Relaxed point defects in BaMg3Ga2 (C2/m)

Each is one defect in a periodic cell, named by the atoms that it adds and removes. Nearby atoms may have rearranged, and its site needn't be the most stable one. Unless it was free, the lattice is the bulk crystal's, which may come from another functional.

One interstitial N atom (Ba8Ga16Mg24N), relaxed in r2SCAN with the lattice free:
49
Lattice="0 -9.1533 0 3.5545 13.7299 -7.9031 6.3389 -41.1898 23.6991" pbc="T T T"
Ga 3.282 6.907 -6.698
Ga 3.282 11.388 -6.698
Mg 3.052 4.571 -5.082
Mg 2.925 -0.006 -5.035
Ga 4.38 -0.006 -2.585
Ga 4.153 -4.583 -2.459
Mg 2.66 -2.161 -2.489
Mg 2.66 2.149 -2.489
Ba 2.375 -4.583 0.525
Ba 2.312 -9.159 0.683
Ga 4.271 -11.486 2.541
Mg 5.83 -9.159 2.503
Ga 4.271 -6.832 2.541
Mg 5.851 -4.583 2.49
Mg 1.509 -11.303 3.422
Mg 1.509 -7.015 3.422
N 1.463 -9.159 3.629
Mg 3.447 -9.159 4.275
Mg 3.477 -13.736 4.364
Mg 5.569 -16.025 5.034
Mg 5.569 -11.447 5.034
Ga 5.11 -18.313 6.601
Ga 5.194 -13.736 6.643
Ba 2.618 -20.638 7.335
Ba 2.618 -15.987 7.335
Ba 7.309 -20.603 8.45
Ba 7.309 -16.023 8.45
Ga 4.729 -22.889 9.109
Ga 4.765 -18.313 9.102
Mg 4.324 -25.184 10.715
Mg 4.324 -20.594 10.715
Mg 6.449 -27.466 11.381
Mg 6.414 -22.889 11.367
Mg 8.396 -29.784 12.291
Mg 8.396 -25.148 12.291
Mg 4.084 -32.043 13.247
Ga 5.694 -29.755 13.182
Ga 5.694 -25.177 13.182
Mg 4.103 -27.466 13.251
Ba 7.533 -32.043 15.202
Ba 7.507 -27.466 15.231
Mg 7.207 -38.869 18.351
Ga 5.552 -36.619 18.415
Mg 7.207 -34.369 18.351
Ga 5.62 -32.043 18.383
Mg 7.05 -36.619 20.831
Mg 6.883 -41.196 20.87
Ga 6.532 -48.055 22.471
Ga 6.532 -43.49 22.471

One interstitial F atom (Ba12FGa24Mg36), relaxed in r2SCAN with the lattice free:
73
Lattice="12.0234 -6.9198 -7.8257 7.0531 -13.8395 -15.7001 -12.0234 20.7593 7.8257" pbc="T T T"
Mg 16.384 -18.47 -21.015
Mg 14.074 -13.865 -19.122
Mg 16.203 -16.193 -18.491
Ga 11.353 -13.854 -18.286
Ga 11.353 -9.247 -18.286
Ba 13.234 -11.551 -16.285
Ba 9.393 -4.631 -15.152
Ba 9.384 -9.244 -15.123
Ga 6.808 -11.551 -14.501
Ga 6.801 -6.914 -14.525
Ga 6.801 -2.347 -14.525
Mg 12.863 -9.238 -13.193
Mg 4.368 -6.933 -13.168
Mg 4.368 -2.329 -13.168
Ga 11.259 -11.551 -13.126
Ga 11.26 -6.923 -13.113
Mg 6.396 -9.233 -12.963
Mg 6.396 -0.028 -12.963
Ga 2.8 -4.631 -12.895
Mg 6.412 -4.631 -12.918
Mg 8.545 -6.917 -12.282
Mg 8.545 -2.345 -12.282
Mg 1.992 2.289 -11.36
Mg 10.535 -9.244 -11.35
Mg 2.05 -2.316 -11.297
Mg 4.18 0.011 -10.665
Ga 7.862 -9.192 -10.605
Mg 4.264 -4.631 -10.56
Ga 7.787 -4.631 -10.461
Ga -0.692 2.289 -10.482
Mg 6.247 -6.967 -10.374
Mg 6.247 -2.295 -10.374
Ga 3.8 -6.963 -9.06
Ga 3.8 -2.299 -9.06
Ga 3.645 2.289 -9.137
Ba 9.674 -6.94 -8.451
Ba 1.187 -0.018 -8.441
Ba 1.187 4.596 -8.441
Ba 5.937 0.067 -7.277
Ba -2.64 6.902 -7.297
Ba 5.89 -4.631 -7.248
Ga 3.312 -2.313 -6.616
Ga 3.311 2.289 -6.638
Ga 3.312 6.891 -6.616
Mg 0.843 2.289 -5.358
Mg 0.84 6.896 -5.367
Ga -0.764 4.581 -5.287
Ga 7.759 -2.32 -5.25
Mg 2.913 -0.008 -5.053
Mg 2.913 4.586 -5.053
Mg 5.041 -2.31 -4.387
Mg 5.03 2.289 -4.367
Mg -3.5 9.209 -4.428
Mg -1.511 2.289 -3.505
Mg -1.489 6.903 -3.524
Mg 0.628 -0.01 -2.83
Mg 0.628 4.588 -2.83
Ga -4.162 6.85 -2.779
Mg 0.636 9.209 -2.845
Mg 2.698 2.289 -2.512
Mg 2.697 6.897 -2.539
Mg -5.716 9.209 -2.357
Ga 0.21 2.289 -1.253
Ga 0.223 6.902 -1.273
Ga 0.223 11.516 -1.273
Ba -2.349 4.598 -0.626
Ba -2.421 9.209 -0.608
F -5.066 9.209 -0.495
Ba -6.086 11.431 0.549
Ga -4.265 13.818 2.576
Mg -9.116 16.129 2.757
Mg -6.982 13.808 3.439
Mg -9.327 18.44 5.287

One interstitial B atom (BBa12Ga24Mg36), relaxed in r2SCAN with the lattice free:
73
Lattice="12.1249 -6.8994 -7.8115 7.1209 -13.7989 -15.659 -12.125 20.6983 7.8115" pbc="T T T"
Mg 16.523 -18.393 -20.979
Mg 14.171 -13.802 -19.091
Mg 16.305 -16.09 -18.444
Ga 11.461 -13.802 -18.222
Ga 11.503 -9.22 -18.243
Ba 13.329 -11.515 -16.19
Ba 9.479 -9.191 -15.105
Ba 9.479 -4.614 -15.105
Ga 6.882 -11.495 -14.447
Ga 6.882 -2.31 -14.447
Ga 6.852 -6.902 -14.275
Ga 11.281 -11.463 -13.165
Mg 4.361 -6.902 -13.154
Mg 4.398 -2.311 -13.167
Mg 12.977 -9.206 -13.146
Ga 11.353 -6.902 -13.11
Mg 6.487 -0.003 -12.87
Mg 6.481 -9.215 -12.833
Mg 6.481 -4.59 -12.833
Mg 8.644 -6.902 -12.164
Mg 8.605 -2.344 -12.213
Mg 10.597 -9.202 -11.301
Mg 2.063 -2.32 -11.296
Mg 2.063 2.314 -11.296
Mg 4.18 -4.614 -10.632
Mg 4.191 -0.003 -10.639
Ga 7.892 -4.61 -10.378
Ga -0.622 2.315 -10.432
Mg 6.288 -6.902 -10.3
Mg 6.281 -2.314 -10.343
Ga 3.803 -2.313 -9.068
Ga 3.803 2.308 -9.068
Ga 3.796 -6.902 -9.034
Ba 9.78 -6.902 -8.404
Ba 1.207 -0.003 -8.415
Ba 1.204 4.61 -8.378
Ba 5.938 -4.597 -7.263
Ba 5.922 -0.003 -7.264
Ba -2.669 6.897 -7.31
Ga 3.353 -2.283 -6.607
Ga 3.353 2.277 -6.607
Ga 3.35 6.897 -6.559
Ga -0.844 4.558 -5.354
Ga 7.795 -2.299 -5.251
Mg 0.852 2.3 -5.334
Mg 0.848 6.897 -5.243
Mg 2.943 -0.003 -5.026
Mg 3.015 4.568 -5.049
Mg 5.1 -2.283 -4.358
Mg 5.1 2.277 -4.358
Mg -3.52 9.238 -4.401
Mg -1.646 6.897 -3.656
Mg -1.528 2.297 -3.49
Mg 0.64 4.555 -2.915
B 0.559 6.897 -2.888
Mg 0.64 9.238 -2.915
Mg 0.626 -0.003 -2.832
Ga -4.242 6.897 -2.593
Mg 2.836 6.897 -2.61
Ga -4.233 11.503 -2.567
Mg 2.737 2.3 -2.518
Mg -5.844 9.208 -2.532
Ga 0.228 2.322 -1.271
Ga 0.228 11.471 -1.271
Ga 0.184 6.897 -0.966
Ba -2.377 4.58 -0.593
Ba -2.377 9.213 -0.593
Ba -6.187 11.491 0.548
Ga -4.33 9.193 2.56
Ga -4.286 13.796 2.552
Mg -9.11 16.124 2.762
Mg -6.96 13.796 3.421
Mg -9.388 18.393 5.293

One interstitial Cl atom (Ba12ClGa24Mg36), relaxed in r2SCAN with the lattice free:
73
Lattice="12.1712 -6.9436 -7.8471 7.1722 -13.8873 -15.6917 -12.1712 20.831 7.8471" pbc="T T T"
Mg 16.588 -18.457 -21.046
Mg 14.282 -13.89 -19.162
Mg 16.453 -16.206 -18.469
Ga 11.562 -13.89 -18.336
Ga 11.54 -9.249 -18.299
Ba 13.435 -11.581 -16.312
Ba 9.552 -9.261 -15.147
Ba 9.552 -4.631 -15.147
Ga 6.934 -11.569 -14.469
Ga 7.055 -6.946 -14.452
Ga 6.934 -2.323 -14.469
Mg 4.415 -6.946 -13.261
Mg 13.027 -9.293 -13.196
Mg 4.417 -2.379 -13.199
Ga 11.428 -11.587 -13.131
Ga 11.464 -6.946 -13.115
Mg 6.335 -0.002 -13.056
Mg 6.548 -9.23 -12.912
Mg 6.548 -4.662 -12.912
Mg 8.72 -2.367 -12.268
Mg 8.737 -6.946 -12.242
Mg 10.703 -9.229 -11.347
Mg 2.103 -2.292 -11.284
Mg 2.103 2.287 -11.284
Mg 4.282 -4.63 -10.622
Mg 4.243 -0.002 -10.639
Ga 7.947 -9.253 -10.458
Ga 7.947 -4.639 -10.458
Ga -0.631 2.301 -10.452
Mg 6.353 -6.946 -10.389
Mg 6.333 -2.312 -10.442
Ga 3.87 -6.946 -9.091
Ga 3.869 -2.313 -9.06
Ga 3.869 2.308 -9.06
Ba 9.82 -6.946 -8.497
Ba 1.264 4.633 -8.465
Ba 1.232 -0.002 -8.422
Ba 5.964 -4.622 -7.262
Ba -2.641 6.941 -7.263
Ba 5.71 -0.002 -7.131
Ga 3.317 -2.348 -6.594
Ga 3.317 2.344 -6.594
Ga 3.392 6.941 -6.634
Mg 0.879 6.941 -5.385
Mg 0.856 2.345 -5.349
Ga -0.743 4.639 -5.284
Ga 7.762 -2.357 -5.103
Mg 2.96 4.649 -5.055
Mg 2.854 -0.002 -5.016
Mg 5.077 -2.339 -4.353
Mg 5.077 2.335 -4.353
Mg -3.451 9.306 -4.421
Mg -1.468 2.281 -3.5
Mg -1.435 6.941 -3.511
Ga -4.191 6.941 -3.032
Mg 0.662 -0.002 -2.801
Mg 0.684 4.623 -2.836
Mg 0.684 9.26 -2.836
Mg -5.839 9.251 -2.595
Mg 2.761 2.301 -2.516
Mg 2.75 6.941 -2.538
Ga 0.297 2.284 -1.266
Ga 0.258 6.941 -1.26
Ga 0.297 11.599 -1.266
Ba -2.246 4.492 -0.671
Ba -2.246 9.391 -0.671
Cl -3.654 6.941 0.06
Ba -6.207 11.561 0.585
Ga -4.28 13.885 2.584
Ga -4.409 9.296 2.745
Mg -9.211 16.177 2.792
Mg -7.043 13.885 3.458
Mg -9.411 18.525 5.331

One interstitial O atom (Ba12Ga24Mg36O), relaxed in r2SCAN with the lattice free:
73
Lattice="12.0936 -6.9199 -7.8253 7.1107 -13.8398 -15.6731 -12.0936 20.7597 7.8253" pbc="T T T"
Mg 16.495 -18.424 -21.003
Mg 14.156 -13.843 -19.128
Mg 16.285 -16.142 -18.467
Ga 11.437 -13.853 -18.25
Ga 11.656 -9.284 -18.185
Ba 13.339 -11.588 -16.206
Ba 9.477 -9.244 -15.081
Ba 9.42 -4.668 -15.14
Ga 6.877 -11.513 -14.476
Ga 6.842 -2.308 -14.489
Ga 6.84 -6.92 -14.431
Mg 12.929 -9.23 -13.16
Mg 4.38 -6.938 -13.165
Mg 4.405 -2.304 -13.193
Ga 11.322 -6.933 -13.097
Mg 6.473 -9.222 -12.88
Mg 6.456 -4.618 -12.877
Mg 6.441 0.02 -12.906
Mg 8.603 -6.923 -12.219
Mg 8.528 -2.318 -12.219
Mg 10.591 -9.221 -11.308
Mg 2.137 -2.318 -11.302
Mg 2.067 2.315 -11.302
Mg 4.209 -4.618 -10.644
Mg 4.224 0.02 -10.615
Ga -0.693 2.267 -10.475
Mg 6.286 -6.938 -10.356
Ga 7.837 -4.614 -10.407
Mg 6.26 -2.304 -10.329
Ga 3.825 -6.92 -9.09
Ga 3.823 -2.308 -9.032
Ga 3.788 2.327 -9.045
Ba 9.752 -6.895 -8.439
Ba 1.209 0.001 -8.425
Ba 1.188 4.595 -8.44
Ba 5.927 -4.602 -7.253
Ba -2.638 6.921 -7.271
Ba 5.896 0.025 -7.235
Ga 3.37 6.923 -6.666
Ga 3.325 -2.293 -6.589
Ga 3.3 2.345 -6.565
Mg 0.794 2.314 -5.344
Ga -0.99 4.556 -5.336
Mg 0.868 6.802 -5.305
Ga 7.762 -2.305 -5.237
Ga -0.735 9.187 -5.221
Mg 2.921 0.018 -5.025
Mg 3.017 4.671 -4.957
Mg 5.057 -2.301 -4.366
Mg -3.495 9.235 -4.394
Mg 5.102 2.316 -4.344
O 1.777 5.767 -3.924
Mg -1.548 2.316 -3.505
Mg -1.588 6.923 -3.484
Mg 0.537 4.671 -2.891
Mg 0.634 0.018 -2.824
Mg 0.64 9.233 -2.786
Ga -4.279 6.935 -2.618
Ga -4.208 11.535 -2.611
Mg 2.761 2.314 -2.504
Mg 2.686 6.802 -2.543
Mg -5.83 9.256 -2.518
Ga 0.255 2.345 -1.283
Ga 0.23 11.547 -1.259
Ga 0.184 6.923 -1.182
Ba -2.375 4.618 -0.594
Ba -2.372 9.238 -0.595
Ba -6.164 11.537 0.572
Ga -4.282 9.226 2.559
Ga -4.26 13.855 2.596
Mg -9.179 16.152 2.763
Mg -6.951 13.843 3.462
Mg -9.374 18.45 5.311

One interstitial H atom (Ba12Ga24HMg36), relaxed in r2SCAN with the lattice free:
73
Lattice="12.0147 -6.9133 -7.8226 7.0526 -13.8265 -15.6866 -12.0147 20.7398 7.8226" pbc="T T T"
Mg 16.374 -18.434 -20.987
Mg 14.051 -13.831 -19.118
Mg 16.189 -16.156 -18.471
Ga 11.335 -13.824 -18.268
Ga 11.335 -9.217 -18.268
Ba 13.202 -11.521 -16.262
Ba 9.37 -9.219 -15.111
Ba 9.373 -4.607 -15.13
Ga 6.802 -11.521 -14.48
Ga 6.796 -6.894 -14.499
Ga 6.796 -2.321 -14.499
Mg 12.836 -9.214 -13.18
Mg 4.361 -6.915 -13.152
Mg 4.361 -2.3 -13.152
Ga 11.23 -11.521 -13.124
Ga 11.235 -6.902 -13.105
Mg 6.399 -9.209 -12.926
Mg 6.4 -4.607 -12.901
Mg 6.399 -0.006 -12.926
Mg 8.527 -6.9 -12.251
Mg 8.527 -2.314 -12.251
Mg 10.502 -9.221 -11.329
Mg 2.036 -2.297 -11.295
Mg 1.993 2.306 -11.336
Mg 4.216 -4.607 -10.587
Mg 4.175 0.028 -10.649
Ga 7.829 -9.172 -10.534
Ga -0.692 2.306 -10.452
Mg 6.225 -6.928 -10.355
Ga 7.775 -4.607 -10.443
Mg 6.225 -2.287 -10.355
Ga 3.771 -6.93 -9.055
Ga 3.771 -2.285 -9.055
Ga 3.665 2.306 -9.102
Ba 9.656 -6.91 -8.43
Ba 1.175 -0.002 -8.43
Ba 1.175 4.613 -8.43
Ba 5.927 0.079 -7.285
Ba -2.645 6.917 -7.288
Ba 5.873 -4.607 -7.248
Ga 3.297 -2.296 -6.61
Ga 3.29 2.306 -6.624
Ga 3.297 6.907 -6.61
Mg 0.821 6.912 -5.357
Mg 0.823 2.306 -5.349
Ga -0.779 4.6 -5.282
Ga 7.741 -2.304 -5.24
Mg 2.901 0.007 -5.047
Mg 2.901 4.605 -5.047
Mg 5.023 -2.291 -4.382
Mg 5.017 2.306 -4.366
Mg -3.515 9.219 -4.402
Mg -1.524 2.306 -3.493
Mg -1.513 6.919 -3.507
Mg 0.608 0.005 -2.823
Mg 0.608 4.607 -2.823
Mg 0.602 9.219 -2.834
Ga -4.185 6.87 -2.712
Mg 2.683 2.306 -2.51
Mg 2.68 6.915 -2.529
Mg -5.702 9.219 -2.289
Ga 0.198 2.306 -1.251
Ga 0.203 6.917 -1.26
Ga 0.203 11.521 -1.26
Ba -2.358 4.608 -0.608
Ba -2.459 9.219 -0.584
H -5.093 9.219 -0.473
Ba -6.087 11.446 0.537
Ga -4.274 13.829 2.583
Ga -4.269 9.219 2.712
Mg -9.118 16.132 2.773
Mg -6.991 13.816 3.441
Mg -9.334 18.437 5.293

One interstitial He atom (Ba12Ga24HeMg36), relaxed in r2SCAN with the lattice free:
73
Lattice="12.0249 -6.9187 -7.8231 7.0597 -13.8374 -15.6855 -12.0249 20.7562 7.8231" pbc="T T T"
Mg 16.399 -18.45 -21.001
Mg 14.059 -13.837 -19.142
Mg 16.191 -16.141 -18.481
Ga 11.337 -13.837 -18.398
Ga 11.363 -9.227 -18.263
Ba 13.24 -11.496 -16.253
Ba 9.423 -9.231 -15.088
Ba 9.423 -4.607 -15.088
Ga 6.849 -11.535 -14.447
Ga 6.857 -6.919 -14.449
Ga 6.849 -2.303 -14.447
Mg 12.87 -9.233 -13.151
Mg 4.372 -6.919 -13.184
Mg 4.374 -2.307 -13.178
Ga 11.287 -11.538 -13.069
Ga 11.29 -6.919 -13.088
Mg 6.446 -9.223 -12.88
Mg 6.446 -4.614 -12.88
Mg 6.441 0 -12.87
Mg 8.584 -6.919 -12.21
Mg 8.577 -2.306 -12.207
Mg 10.543 -9.23 -11.29
Mg 2.037 -2.305 -11.328
Mg 2.037 2.305 -11.328
Mg 4.166 -4.615 -10.658
Mg 4.172 0 -10.656
Mg 6.232 -6.919 -10.357
Ga 7.835 -4.618 -10.42
Mg 6.24 -2.31 -10.354
Ga -0.662 2.308 -10.439
Ga 3.75 -6.919 -9.073
Ga 3.77 -2.307 -9.095
Ga 3.77 2.307 -9.095
Ba 9.699 -6.919 -8.407
Ba 1.204 0 -8.437
Ba 1.215 4.577 -8.43
He 0.085 6.919 -7.697
Ba 5.886 -4.615 -7.276
Ba 5.882 0 -7.266
Ba -2.636 6.919 -7.268
Ga 3.311 -2.31 -6.635
Ga 3.311 2.31 -6.635
Ga 3.326 6.919 -6.604
Ga 7.742 -2.306 -5.256
Mg 0.845 2.314 -5.328
Ga -0.738 4.619 -5.246
Mg 2.874 0 -5.101
Mg 0.918 6.919 -5.148
Mg 2.924 4.604 -5.042
Mg 5.037 -2.304 -4.393
Mg 5.037 2.304 -4.393
Mg -3.448 9.225 -4.384
Mg -1.482 2.311 -3.467
Mg -1.505 6.919 -3.463
Mg 0.654 0 -2.809
Mg 0.657 4.605 -2.788
Mg 0.657 9.233 -2.788
Ga -4.2 6.919 -2.586
Ga -4.19 11.536 -2.597
Mg 2.721 2.3 -2.495
Mg 2.741 6.919 -2.452
Mg -5.785 9.229 -2.531
Ga 0.242 2.301 -1.223
Ga 0.244 6.919 -1.232
Ga 0.242 11.536 -1.223
Ba -2.324 4.612 -0.583
Ba -2.324 9.225 -0.583
Ba -6.139 11.533 0.547
Ga -4.283 9.224 2.567
Ga -4.281 13.837 2.568
Mg -9.101 16.152 2.781
Mg -6.986 13.837 3.45
Mg -9.304 18.457 5.328

One interstitial C atom (Ba12CGa24Mg36), relaxed in r2SCAN with the lattice free:
73
Lattice="12.1158 -6.8804 -7.8171 7.1182 -13.7608 -15.666 -12.1158 20.6413 7.8172" pbc="T T T"
Mg 16.506 -18.361 -20.977
Mg 14.151 -13.764 -19.103
Mg 16.29 -16.055 -18.466
Ga 11.443 -13.764 -18.225
Ga 11.461 -9.178 -18.246
Ba 13.315 -11.481 -16.2
Ba 9.489 -9.181 -15.089
Ba 9.489 -4.585 -15.089
Ga 6.886 -11.482 -14.439
Ga 6.886 -2.284 -14.439
Ga 6.856 -6.883 -14.318
Ga 11.299 -11.427 -13.176
Mg 12.976 -9.182 -13.152
Mg 4.39 -2.286 -13.16
Mg 4.358 -6.883 -13.146
Ga 11.354 -6.883 -13.094
Mg 6.474 -9.197 -12.853
Mg 6.474 -4.569 -12.853
Mg 6.506 -0.003 -12.852
Mg 8.648 -6.883 -12.171
Mg 8.632 -2.315 -12.202
Mg 10.607 -9.194 -11.296
Mg 2.038 -2.306 -11.303
Mg 2.038 2.301 -11.303
Mg 4.151 -0.003 -10.663
Mg 4.174 -4.592 -10.649
Ga 7.886 -4.6 -10.416
Mg 6.281 -2.284 -10.368
Ga -0.655 2.292 -10.429
Mg 6.28 -6.883 -10.328
Ga 3.793 -2.295 -9.084
Ga 3.793 2.289 -9.084
Ga 3.789 -6.883 -9.047
Ba 9.782 -6.883 -8.408
Ba 1.188 -0.003 -8.413
Ba 1.199 4.595 -8.383
Ba 5.93 -4.588 -7.285
Ba 5.917 -0.003 -7.273
Ba -2.645 6.878 -7.297
Ga 3.35 -2.277 -6.622
Ga 3.35 2.271 -6.622
Ga 3.352 6.878 -6.569
Ga -0.817 4.541 -5.359
Ga 7.776 -2.303 -5.26
Mg 0.86 2.296 -5.335
Mg 0.875 6.878 -5.159
Mg 3.022 4.546 -5.069
Mg 2.936 -0.003 -5.032
Mg 5.081 -2.276 -4.366
Mg 5.081 2.271 -4.366
Mg -3.484 9.189 -4.385
Mg -1.535 6.878 -3.604
Mg -1.509 2.308 -3.479
Mg 0.654 4.61 -2.939
C 0.602 6.878 -2.884
Mg 0.654 9.145 -2.939
Mg 0.637 -0.003 -2.814
Ga -4.167 6.878 -2.574
Mg 2.789 6.878 -2.619
Mg -5.835 9.159 -2.55
Ga -4.229 11.475 -2.599
Mg 2.725 2.305 -2.518
Ga 0.233 2.359 -1.263
Ga 0.233 11.396 -1.263
Ga 0.158 6.878 -1.022
Ba -2.423 4.533 -0.555
Ba -2.423 9.222 -0.555
Ba -6.185 11.463 0.532
Ga -4.314 13.758 2.529
Ga -4.339 9.178 2.557
Mg -9.094 16.09 2.748
Mg -6.979 13.758 3.428
Mg -9.39 18.331 5.299
